Relaxed structures from a DFT study of Cr on Ir's site at the 1/2⟨110⟩ edge dislocation in Ir (Fm-3m)

They can include metastable forms and reference structures, such as a clean host or a free molecule. Learned potentials proposed many of the starting structures, and made any amorphous part.

The defect in the dipole's cell (CrIr743), relaxed in PBEsol with the first 502 atoms held:
744
Lattice="42.242 0 0 0.0701 26.5451 2.3458 0 0 9.383" pbc="T T T"
Ir 19.674 1.133 0.743
Ir 2.668 1.22 0.73
Ir 16.853 1.278 0.72
Ir 5.489 1.352 0.706
Ir 8.315 1.439 0.677
Ir 11.181 1.449 0.669
Ir 14.026 1.4 0.69
Ir 39.026 7.532 0.736
Ir 22.84 7.565 0.741
Ir 41.702 7.654 0.747
Ir 30.897 0.72 0.81
Ir 33.708 0.748 0.805
Ir 28.086 0.762 0.802
Ir 36.507 0.834 0.788
Ir 25.286 0.861 0.784
Ir 22.484 0.992 0.763
Ir 39.303 0.955 0.769
Ir 42.103 1.085 0.75
Ir 20.177 7.7 0.76
Ir 2.107 7.796 0.775
Ir 17.555 7.863 0.803
Ir 4.707 7.96 0.83
Ir 7.276 8.044 0.896
Ir 9.841 8.022 0.949
Ir 12.414 8.031 0.931
Ir 14.977 8.009 0.867
Ir 6.8 3.602 1.431
Ir 9.733 3.622 1.377
Ir 12.665 3.618 1.392
Ir 26.747 3.003 1.547
Ir 23.969 3.109 1.533
Ir 37.836 3.08 1.538
Ir 21.181 3.238 1.515
Ir 40.616 3.198 1.523
Ir 1.162 3.329 1.503
Ir 18.383 3.382 1.49
Ir 3.962 3.468 1.474
Ir 15.565 3.534 1.456
Ir 40.283 9.813 1.522
Ir 0.686 9.95 1.541
Ir 21.604 9.854 1.529
Ir 29.52 2.937 1.554
Ir 32.292 2.931 1.555
Ir 35.063 2.984 1.55
Ir 18.97 10.005 1.554
Ir 3.313 10.1 1.57
Ir 5.931 10.223 1.606
Ir 13.737 10.248 1.623
Ir 16.351 10.158 1.589
Ir 8.541 10.271 1.633
Ir 11.137 10.272 1.638
Ir 0.492 16.664 1.564
Ir 19.172 16.71 1.567
Ir 3.149 16.787 1.577
Ir 16.514 16.827 1.579
Ir 5.818 16.881 1.584
Ir 8.494 16.936 1.588
Ir 11.169 16.945 1.59
Ir 13.844 16.908 1.586
Ir 8.284 5.759 2.011
Ir 11.192 5.761 1.983
Ir 14.15 5.728 2.069
Ir 17.116 5.632 2.23
Ir 5.264 5.703 2.182
Ir 30.916 5.138 2.314
Ir 25.435 5.249 2.306
Ir 28.178 5.171 2.312
Ir 33.652 5.159 2.313
Ir 36.393 5.227 2.308
Ir 39.138 5.327 2.3
Ir 22.684 5.359 2.296
Ir 41.892 5.447 2.288
Ir 19.923 5.49 2.277
Ir 2.424 5.579 2.26
Ir 41.544 12.115 2.315
Ir 20.355 12.164 2.323
Ir 1.937 12.261 2.339
Ir 21.048 25.434 2.341
Ir 40.864 25.39 2.347
Ir 1.424 25.523 2.329
Ir 4.221 25.648 2.309
Ir 18.241 25.573 2.321
Ir 7.017 25.749 2.291
Ir 15.44 25.696 2.301
Ir 9.823 25.798 2.282
Ir 12.638 25.779 2.285
Ir 17.726 12.317 2.352
Ir 4.569 12.395 2.368
Ir 15.094 12.433 2.383
Ir 7.204 12.476 2.398
Ir 9.835 12.503 2.415
Ir 12.462 12.49 2.409
Ir 1.739 18.95 2.353
Ir 17.926 18.993 2.353
Ir 4.428 19.056 2.357
Ir 7.128 19.131 2.358
Ir 15.235 19.091 2.356
Ir 9.832 19.166 2.358
Ir 12.534 19.152 2.358
Ir 23.864 25.29 2.364
Ir 38.052 25.254 2.368
Ir 6.901 1.404 3.036
Ir 12.611 1.437 3.022
Ir 9.741 1.451 3.015
Ir 26.686 0.806 3.139
Ir 35.109 0.785 3.143
Ir 23.885 0.924 3.119
Ir 37.904 0.892 3.124
Ir 40.702 1.019 3.105
Ir 21.08 1.062 3.099
Ir 1.263 1.153 3.086
Ir 18.266 1.205 3.077
Ir 4.078 1.289 3.065
Ir 15.44 1.345 3.052
Ir 24.181 7.507 3.083
Ir 37.68 7.48 3.08
Ir 21.505 7.63 3.094
Ir 40.367 7.59 3.086
Ir 0.788 7.722 3.104
Ir 18.86 7.777 3.123
Ir 3.413 7.877 3.145
Ir 0.554 14.429 3.126
Ir 19.109 14.479 3.132
Ir 3.196 14.561 3.144
Ir 16.465 14.604 3.149
Ir 0.226 21.094 3.146
Ir 19.435 21.139 3.143
Ir 2.979 21.211 3.135
Ir 5.723 21.307 3.128
Ir 13.938 21.339 3.125
Ir 16.682 21.254 3.132
Ir 8.463 21.368 3.123
Ir 11.2 21.38 3.123
Ir 29.49 0.733 3.153
Ir 32.305 0.725 3.155
Ir 16.264 7.949 3.179
Ir 5.994 8.019 3.209
Ir 13.695 8.034 3.247
Ir 5.849 14.661 3.157
Ir 8.505 14.715 3.168
Ir 11.159 14.723 3.171
Ir 13.813 14.687 3.163
Ir 8.557 8.041 3.273
Ir 11.129 8.018 3.297
Ir 8.262 3.624 3.741
Ir 11.193 3.619 3.722
Ir 19.783 3.308 3.849
Ir 2.56 3.398 3.836
Ir 5.374 3.54 3.803
Ir 16.979 3.456 3.82
Ir 14.134 3.597 3.773
Ir 30.906 2.926 3.9
Ir 28.134 2.964 3.897
Ir 33.677 2.951 3.899
Ir 36.449 3.028 3.89
Ir 25.36 3.052 3.886
Ir 39.225 3.137 3.877
Ir 22.576 3.172 3.871
Ir 42.009 3.262 3.859
Ir 20.285 9.927 3.886
Ir 41.608 9.879 3.876
Ir 2.001 10.024 3.9
Ir 17.659 10.085 3.916
Ir 4.623 10.17 3.934
Ir 1.818 16.728 3.917
Ir 4.482 16.838 3.927
Ir 17.845 16.773 3.92
Ir 7.156 16.914 3.933
Ir 9.832 16.946 3.935
Ir 12.507 16.933 3.934
Ir 15.18 16.873 3.929
Ir 40.962 23.214 3.93
Ir 1.507 23.342 3.911
Ir 20.944 23.258 3.926
Ir 18.154 23.39 3.906
Ir 4.286 23.459 3.897
Ir 7.058 23.548 3.886
Ir 15.374 23.501 3.892
Ir 9.83 23.593 3.882
Ir 12.601 23.575 3.884
Ir 15.043 10.213 3.953
Ir 7.238 10.257 3.968
Ir 9.84 10.274 3.984
Ir 12.435 10.265 3.979
Ir 9.744 5.763 4.33
Ir 6.777 5.737 4.43
Ir 12.648 5.752 4.35
Ir 15.676 5.691 4.517
Ir 24.061 5.301 4.647
Ir 37.765 5.274 4.65
Ir 21.305 5.423 4.634
Ir 40.514 5.385 4.641
Ir 1.031 5.513 4.623
Ir 3.833 5.646 4.58
Ir 18.526 5.561 4.604
Ir 5.619 25.703 4.646
Ir 14.04 25.745 4.637
Ir 8.418 25.781 4.63
Ir 11.232 25.798 4.628
Ir 29.547 5.148 4.66
Ir 32.284 5.142 4.66
Ir 26.807 5.205 4.655
Ir 35.022 5.188 4.657
Ir 0.62 12.187 4.672
Ir 19.04 12.241 4.683
Ir 3.253 12.332 4.699
Ir 5.886 12.443 4.729
Ir 16.41 12.382 4.713
Ir 13.778 12.468 4.744
Ir 0.401 18.888 4.692
Ir 19.265 18.933 4.693
Ir 3.081 19.006 4.701
Ir 16.582 19.046 4.701
Ir 5.777 19.098 4.703
Ir 13.885 19.127 4.703
Ir 8.48 19.154 4.704
Ir 11.183 19.165 4.704
Ir 39.46 25.323 4.703
Ir 22.454 25.363 4.698
Ir 19.644 25.504 4.677
Ir 42.266 25.457 4.684
Ir 2.823 25.587 4.665
Ir 16.84 25.638 4.656
Ir 8.52 12.495 4.755
Ir 11.148 12.501 4.761
Ir 19.675 1.132 5.434
Ir 42.103 1.085 5.442
Ir 2.668 1.22 5.422
Ir 16.853 1.279 5.411
Ir 5.489 1.353 5.398
Ir 8.315 1.439 5.369
Ir 11.181 1.449 5.36
Ir 14.027 1.4 5.381
Ir 39.026 7.532 5.428
Ir 22.84 7.565 5.433
Ir 41.702 7.653 5.439
Ir 30.897 0.719 5.501
Ir 33.708 0.748 5.496
Ir 28.086 0.762 5.494
Ir 36.507 0.834 5.479
Ir 25.286 0.861 5.475
Ir 22.484 0.992 5.455
Ir 39.303 0.955 5.46
Ir 20.177 7.7 5.451
Ir 2.107 7.796 5.467
Ir 17.555 7.863 5.494
Ir 4.706 7.96 5.521
Ir 1.874 14.498 5.481
Ir 17.789 14.546 5.487
Ir 4.521 14.617 5.497
Ir 7.177 14.694 5.509
Ir 9.832 14.725 5.517
Ir 12.485 14.711 5.514
Ir 15.139 14.652 5.502
Ir 41.089 21.03 5.501
Ir 20.814 21.075 5.497
Ir 1.604 21.155 5.486
Ir 18.057 21.2 5.483
Ir 4.352 21.263 5.477
Ir 7.094 21.343 5.471
Ir 15.309 21.3 5.474
Ir 9.832 21.38 5.468
Ir 12.568 21.366 5.469
Ir 7.276 8.044 5.588
Ir 9.841 8.022 5.641
Ir 12.414 8.031 5.622
Ir 14.977 8.009 5.559
Ir 15.564 3.534 6.148
Ir 6.8 3.602 6.122
Ir 9.733 3.622 6.068
Ir 12.665 3.618 6.084
Ir 29.52 2.937 6.245
Ir 32.292 2.931 6.246
Ir 26.747 3.003 6.238
Ir 35.063 2.984 6.241
Ir 23.969 3.109 6.225
Ir 37.836 3.08 6.229
Ir 21.181 3.238 6.207
Ir 40.616 3.198 6.214
Ir 1.162 3.329 6.194
Ir 18.384 3.381 6.181
Ir 3.962 3.468 6.166
Ir 40.283 9.813 6.213
Ir 0.686 9.95 6.232
Ir 21.604 9.854 6.221
Ir 18.97 10.005 6.245
Ir 2.897 23.403 6.249
Ir 16.763 23.449 6.244
Ir 5.673 23.508 6.236
Ir 13.988 23.544 6.232
Ir 8.444 23.577 6.229
Ir 11.215 23.592 6.228
Ir 3.313 10.1 6.262
Ir 5.931 10.223 6.298
Ir 13.737 10.248 6.314
Ir 16.351 10.158 6.28
Ir 8.541 10.271 6.324
Ir 11.137 10.272 6.33
Ir 0.492 16.664 6.256
Ir 19.172 16.71 6.259
Ir 3.149 16.787 6.269
Ir 16.514 16.827 6.271
Ir 5.818 16.881 6.276
Ir 8.494 16.936 6.28
Ir 11.169 16.945 6.281
Ir 13.844 16.908 6.277
Ir 39.565 23.145 6.288
Ir 22.343 23.187 6.283
Ir 0.115 23.28 6.266
Ir 19.548 23.326 6.261
Ir 8.284 5.759 6.702
Ir 11.192 5.761 6.675
Ir 14.15 5.728 6.76
Ir 17.116 5.632 6.922
Ir 5.264 5.703 6.873
Ir 30.916 5.138 7.006
Ir 25.435 5.249 6.998
Ir 28.178 5.17 7.004
Ir 33.652 5.159 7.005
Ir 36.393 5.227 7
Ir 39.138 5.327 6.992
Ir 22.684 5.359 6.987
Ir 41.892 5.447 6.98
Ir 19.923 5.49 6.968
Ir 2.424 5.579 6.952
Ir 41.544 12.115 7.006
Ir 20.355 12.164 7.015
Ir 1.936 12.261 7.031
Ir 17.726 12.317 7.043
Ir 1.739 18.95 7.044
Ir 17.926 18.993 7.044
Ir 4.428 19.056 7.048
Ir 7.128 19.131 7.049
Ir 15.235 19.091 7.048
Ir 9.832 19.166 7.05
Ir 12.534 19.152 7.049
Ir 21.048 25.434 7.033
Ir 40.864 25.39 7.039
Ir 1.424 25.523 7.02
Ir 4.221 25.648 7.001
Ir 18.241 25.573 7.013
Ir 7.017 25.749 6.983
Ir 15.441 25.696 6.992
Ir 9.823 25.798 6.973
Ir 12.638 25.779 6.977
Ir 4.569 12.395 7.059
Ir 15.094 12.433 7.075
Ir 7.204 12.476 7.089
Ir 9.835 12.503 7.106
Ir 12.462 12.49 7.101
Ir 23.864 25.29 7.055
Ir 38.052 25.254 7.06
Ir 15.44 1.345 7.743
Ir 6.901 1.405 7.728
Ir 12.611 1.437 7.714
Ir 9.741 1.451 7.706
Ir 29.49 0.733 7.845
Ir 32.305 0.726 7.846
Ir 26.686 0.806 7.831
Ir 35.109 0.785 7.834
Ir 23.885 0.924 7.811
Ir 37.904 0.892 7.816
Ir 40.702 1.019 7.797
Ir 21.08 1.062 7.791
Ir 1.264 1.153 7.778
Ir 18.266 1.205 7.769
Ir 4.078 1.289 7.756
Ir 24.181 7.507 7.775
Ir 37.68 7.48 7.772
Ir 21.505 7.63 7.786
Ir 40.367 7.59 7.777
Ir 0.788 7.722 7.796
Ir 18.86 7.777 7.815
Ir 3.413 7.877 7.837
Ir 0.554 14.429 7.817
Ir 19.109 14.479 7.824
Ir 3.196 14.561 7.835
Ir 16.465 14.604 7.841
Ir 5.849 14.661 7.849
Ir 0.226 21.094 7.838
Ir 19.435 21.139 7.835
Ir 2.979 21.211 7.827
Ir 5.723 21.307 7.819
Ir 13.938 21.339 7.817
Ir 16.682 21.254 7.824
Ir 8.463 21.368 7.815
Ir 11.2 21.38 7.814
Ir 16.264 7.949 7.87
Ir 5.994 8.019 7.9
Ir 13.695 8.034 7.938
Ir 8.505 14.715 7.86
Ir 11.159 14.723 7.863
Ir 13.813 14.687 7.855
Ir 8.558 8.041 7.964
Ir 11.129 8.018 7.988
Ir 8.262 3.625 8.433
Ir 11.194 3.619 8.413
Ir 19.783 3.308 8.541
Ir 2.56 3.398 8.527
Ir 5.374 3.54 8.494
Ir 16.979 3.456 8.511
Ir 14.134 3.597 8.465
Ir 30.906 2.926 8.592
Ir 28.134 2.964 8.589
Ir 33.677 2.951 8.591
Ir 36.449 3.028 8.582
Ir 25.359 3.052 8.578
Ir 39.225 3.137 8.568
Ir 22.576 3.172 8.562
Ir 42.009 3.262 8.551
Ir 20.285 9.927 8.577
Ir 41.608 9.879 8.567
Ir 2.001 10.024 8.591
Ir 17.659 10.085 8.608
Ir 4.623 10.17 8.625
Ir 15.043 10.213 8.644
Ir 1.818 16.728 8.609
Ir 4.482 16.838 8.619
Ir 17.845 16.773 8.612
Ir 7.156 16.914 8.624
Ir 9.832 16.946 8.627
Ir 12.507 16.933 8.625
Ir 15.18 16.873 8.62
Ir 40.962 23.214 8.622
Ir 1.507 23.342 8.603
Ir 20.944 23.258 8.617
Ir 18.154 23.39 8.598
Ir 4.286 23.459 8.588
Ir 7.058 23.548 8.577
Ir 15.374 23.501 8.583
Ir 9.83 23.593 8.574
Ir 12.601 23.575 8.575
Ir 7.238 10.257 8.659
Ir 9.84 10.274 8.675
Ir 12.435 10.265 8.671
Ir 9.744 5.764 9.022
Ir 12.648 5.752 9.041
Ir 6.776 5.737 9.122
Ir 15.676 5.691 9.209
Ir 26.807 5.205 9.347
Ir 35.022 5.188 9.348
Ir 24.061 5.301 9.339
Ir 37.765 5.274 9.342
Ir 21.305 5.423 9.326
Ir 40.515 5.385 9.332
Ir 1.031 5.513 9.315
Ir 3.833 5.646 9.271
Ir 18.526 5.561 9.295
Ir 16.84 25.638 9.348
Ir 5.619 25.703 9.337
Ir 14.04 25.745 9.329
Ir 8.418 25.781 9.322
Ir 11.232 25.798 9.319
Ir 29.547 5.148 9.351
Ir 32.284 5.142 9.352
Ir 0.62 12.187 9.363
Ir 19.04 12.241 9.374
Ir 3.253 12.332 9.39
Ir 5.886 12.443 9.421
Ir 16.41 12.382 9.404
Ir 8.52 12.495 9.446
Ir 13.777 12.468 9.436
Ir 0.401 18.888 9.384
Ir 19.265 18.933 9.385
Ir 3.081 19.006 9.393
Ir 16.582 19.046 9.392
Ir 5.777 19.098 9.395
Ir 13.885 19.127 9.395
Ir 8.48 19.154 9.395
Ir 11.183 19.165 9.395
Ir 39.46 25.323 9.395
Ir 22.454 25.363 9.389
Ir 19.644 25.504 9.369
Ir 42.266 25.457 9.375
Ir 2.823 25.587 9.356
Ir 11.148 12.501 9.452
Ir 1.874 14.498 10.172
Ir 17.789 14.546 10.179
Ir 4.521 14.617 10.188
Ir 7.177 14.694 10.201
Ir 9.832 14.725 10.209
Ir 12.485 14.711 10.206
Ir 15.139 14.652 10.194
Ir 41.089 21.03 10.192
Ir 20.814 21.075 10.189
Ir 1.604 21.155 10.178
Ir 18.057 21.2 10.175
Ir 4.352 21.263 10.168
Ir 7.094 21.343 10.162
Ir 15.309 21.3 10.166
Ir 9.832 21.38 10.16
Ir 12.568 21.366 10.161
Ir 2.897 23.403 10.941
Ir 16.763 23.449 10.936
Ir 5.673 23.508 10.928
Ir 13.988 23.544 10.924
Ir 8.444 23.577 10.92
Ir 11.215 23.592 10.92
Ir 39.565 23.145 10.979
Ir 22.343 23.187 10.975
Ir 0.115 23.28 10.957
Ir 19.548 23.326 10.952
Ir 28.224 7.383 0.734
Ir 30.926 7.354 0.732
Ir 33.63 7.372 0.733
Ir 36.332 7.436 0.734
Ir 25.526 7.458 0.735
Ir 26.925 9.635 1.507
Ir 29.598 9.582 1.502
Ir 32.273 9.576 1.502
Ir 34.948 9.617 1.505
Ir 24.258 9.728 1.515
Ir 37.621 9.699 1.511
Ir 27.059 16.294 1.478
Ir 34.849 16.273 1.474
Ir 24.439 16.409 1.515
Ir 37.47 16.373 1.51
Ir 40.094 16.522 1.542
Ir 21.815 16.567 1.547
Ir 30.959 18.504 2.141
Ir 25.828 18.546 2.246
Ir 28.393 18.479 2.185
Ir 33.527 18.47 2.179
Ir 36.09 18.517 2.239
Ir 28.292 11.827 2.271
Ir 30.942 11.787 2.272
Ir 33.594 11.814 2.269
Ir 25.636 11.899 2.285
Ir 36.252 11.874 2.281
Ir 22.99 12.018 2.301
Ir 38.903 11.98 2.296
Ir 23.238 18.715 2.307
Ir 38.677 18.673 2.302
Ir 41.312 18.822 2.337
Ir 20.598 18.867 2.339
Ir 29.524 25.074 2.416
Ir 32.396 25.068 2.419
Ir 35.227 25.13 2.394
Ir 26.692 25.153 2.389
Ir 29.638 14.031 3.022
Ir 32.259 14.025 3.02
Ir 27.007 14.075 3.047
Ir 34.891 14.055 3.042
Ir 26.874 7.416 3.08
Ir 29.575 7.362 3.079
Ir 32.278 7.357 3.079
Ir 34.981 7.399 3.079
Ir 37.527 14.146 3.074
Ir 24.373 14.18 3.079
Ir 21.743 14.33 3.109
Ir 40.16 14.284 3.102
Ir 36.879 20.833 3.232
Ir 25.018 20.865 3.222
Ir 22.201 21.006 3.165
Ir 39.701 20.964 3.17
Ir 28.014 20.781 3.388
Ir 33.874 20.766 3.401
Ir 30.95 20.752 3.461
Ir 30.935 9.575 3.847
Ir 33.611 9.591 3.849
Ir 30.955 16.249 3.799
Ir 25.746 16.342 3.843
Ir 28.355 16.265 3.812
Ir 33.554 16.252 3.809
Ir 36.163 16.314 3.837
Ir 28.261 9.603 3.85
Ir 25.59 9.677 3.856
Ir 36.286 9.653 3.853
Ir 22.929 9.788 3.867
Ir 38.954 9.752 3.861
Ir 38.782 16.447 3.873
Ir 23.127 16.488 3.878
Ir 20.496 16.642 3.904
Ir 41.412 16.595 3.9
Ir 35.338 22.936 3.994
Ir 26.57 22.962 3.987
Ir 23.744 23.113 3.952
Ir 38.165 23.075 3.957
Ir 29.487 22.897 4.052
Ir 32.415 22.893 4.056
Ir 29.676 18.488 4.505
Ir 32.242 18.486 4.501
Ir 29.616 11.807 4.617
Ir 32.269 11.8 4.616
Ir 34.924 11.837 4.621
Ir 26.962 11.855 4.624
Ir 37.579 11.922 4.634
Ir 24.312 11.954 4.638
Ir 27.113 18.497 4.562
Ir 34.807 18.478 4.555
Ir 24.538 18.626 4.626
Ir 37.38 18.587 4.62
Ir 40.225 12.045 4.651
Ir 21.671 12.089 4.657
Ir 21.923 18.795 4.672
Ir 39.989 18.75 4.668
Ir 25.278 25.218 4.72
Ir 36.641 25.188 4.725
Ir 28.106 25.105 4.751
Ir 30.959 25.067 4.768
Ir 33.815 25.09 4.755
Ir 28.224 7.383 5.425
Ir 30.926 7.355 5.422
Ir 33.63 7.373 5.425
Ir 36.33 7.438 5.426
Ir 25.527 7.46 5.428
Ir 28.322 14.043 5.381
Ir 30.949 14.022 5.368
Ir 33.575 14.03 5.378
Ir 25.691 14.12 5.411
Ir 36.208 14.093 5.405
Ir 38.843 14.212 5.434
Ir 23.058 14.253 5.44
Ir 20.427 14.406 5.467
Ir 41.477 14.358 5.46
Ir 23.604 20.935 5.532
Ir 38.296 20.897 5.538
Ir 26.495 20.815 5.645
Ir 35.387 20.794 5.664
Ir 29.487 20.763 5.785
Ir 32.411 20.755 5.79
Ir 26.926 9.636 6.199
Ir 29.599 9.582 6.195
Ir 32.272 9.576 6.194
Ir 34.947 9.619 6.197
Ir 24.257 9.729 6.207
Ir 37.621 9.699 6.203
Ir 29.67 16.242 6.181
Ir 32.239 16.236 6.18
Ir 27.059 16.292 6.172
Ir 34.849 16.271 6.168
Ir 24.44 16.409 6.205
Ir 37.469 16.373 6.2
Ir 40.094 16.522 6.233
Ir 21.815 16.567 6.238
Ir 25.153 23.037 6.314
Ir 36.756 23.004 6.319
Ir 28.011 22.916 6.367
Ir 30.953 22.89 6.407
Ir 33.889 22.903 6.375
Ir 30.959 18.437 6.866
Ir 25.829 18.544 6.942
Ir 28.398 18.488 6.873
Ir 33.521 18.479 6.867
Ir 36.089 18.515 6.935
Ir 28.288 11.819 6.964
Ir 30.942 11.803 6.96
Ir 33.598 11.807 6.962
Ir 25.636 11.899 6.977
Ir 36.252 11.873 6.973
Ir 22.99 12.018 6.993
Ir 38.903 11.98 6.987
Ir 23.238 18.715 6.998
Ir 38.677 18.672 6.993
Ir 41.311 18.822 7.029
Ir 20.599 18.867 7.03
Ir 29.526 25.075 7.109
Ir 32.393 25.069 7.111
Ir 35.229 25.132 7.087
Ir 26.691 25.155 7.082
Ir 32.248 14.047 7.725
Ir 27.009 14.074 7.738
Ir 29.649 14.053 7.726
Ir 34.889 14.054 7.733
Ir 26.874 7.416 7.772
Ir 29.576 7.363 7.77
Ir 32.277 7.358 7.77
Ir 34.981 7.399 7.771
Ir 37.526 14.145 7.765
Ir 24.375 14.179 7.771
Ir 21.744 14.33 7.8
Ir 40.159 14.284 7.794
Ir 36.878 20.833 7.923
Ir 25.018 20.865 7.912
Ir 22.201 21.006 7.857
Ir 39.701 20.964 7.861
Ir 30.949 20.733 8.137
Ir 28.016 20.78 8.088
Ir 33.874 20.765 8.099
Ir 28.262 9.602 8.543
Ir 30.936 9.579 8.539
Ir 33.61 9.59 8.542
Ir 25.59 9.677 8.548
Ir 36.285 9.653 8.545
Ir 33.509 16.247 8.498
Ir 25.75 16.342 8.534
Ir 28.4 16.259 8.5
Cr 30.955 16.275 8.488
Ir 36.159 16.313 8.528
Ir 22.929 9.788 8.559
Ir 38.954 9.752 8.553
Ir 38.775 16.445 8.563
Ir 23.134 16.487 8.569
Ir 20.501 16.641 8.595
Ir 41.408 16.594 8.591
Ir 23.744 23.113 8.643
Ir 38.165 23.075 8.648
Ir 29.496 22.892 8.744
Ir 32.406 22.887 8.747
Ir 35.337 22.935 8.687
Ir 26.57 22.961 8.681
Ir 29.682 18.445 9.185
Ir 32.238 18.442 9.183
Ir 34.803 18.477 9.246
Ir 29.619 11.811 9.304
Ir 32.266 11.805 9.304
Ir 34.922 11.838 9.312
Ir 26.965 11.857 9.315
Ir 37.578 11.922 9.325
Ir 24.312 11.954 9.329
Ir 40.225 12.045 9.342
Ir 21.672 12.089 9.349
Ir 27.117 18.496 9.253
Ir 24.539 18.627 9.317
Ir 37.378 18.588 9.311
Ir 21.924 18.795 9.364
Ir 39.988 18.75 9.36
Ir 28.107 25.102 9.442
Ir 33.814 25.087 9.445
Ir 25.278 25.217 9.413
Ir 36.641 25.187 9.417
Ir 30.959 25.068 9.46
Ir 30.949 14.048 10.038
Ir 28.324 14.046 10.071
Ir 33.573 14.033 10.067
Ir 25.691 14.122 10.099
Ir 36.208 14.094 10.094
Ir 38.843 14.212 10.125
Ir 23.059 14.253 10.132
Ir 20.428 14.406 10.159
Ir 41.477 14.357 10.152
Ir 23.603 20.935 10.223
Ir 38.297 20.897 10.229
Ir 26.484 20.814 10.332
Ir 35.395 20.792 10.352
Ir 32.392 20.744 10.48
Ir 29.507 20.751 10.477
Ir 32.236 16.25 10.803
Ir 29.673 16.256 10.805
Ir 25.151 23.037 11.006
Ir 36.757 23.004 11.011
Ir 28.018 22.906 11.056
Ir 30.953 22.899 11.1
Ir 33.883 22.894 11.064
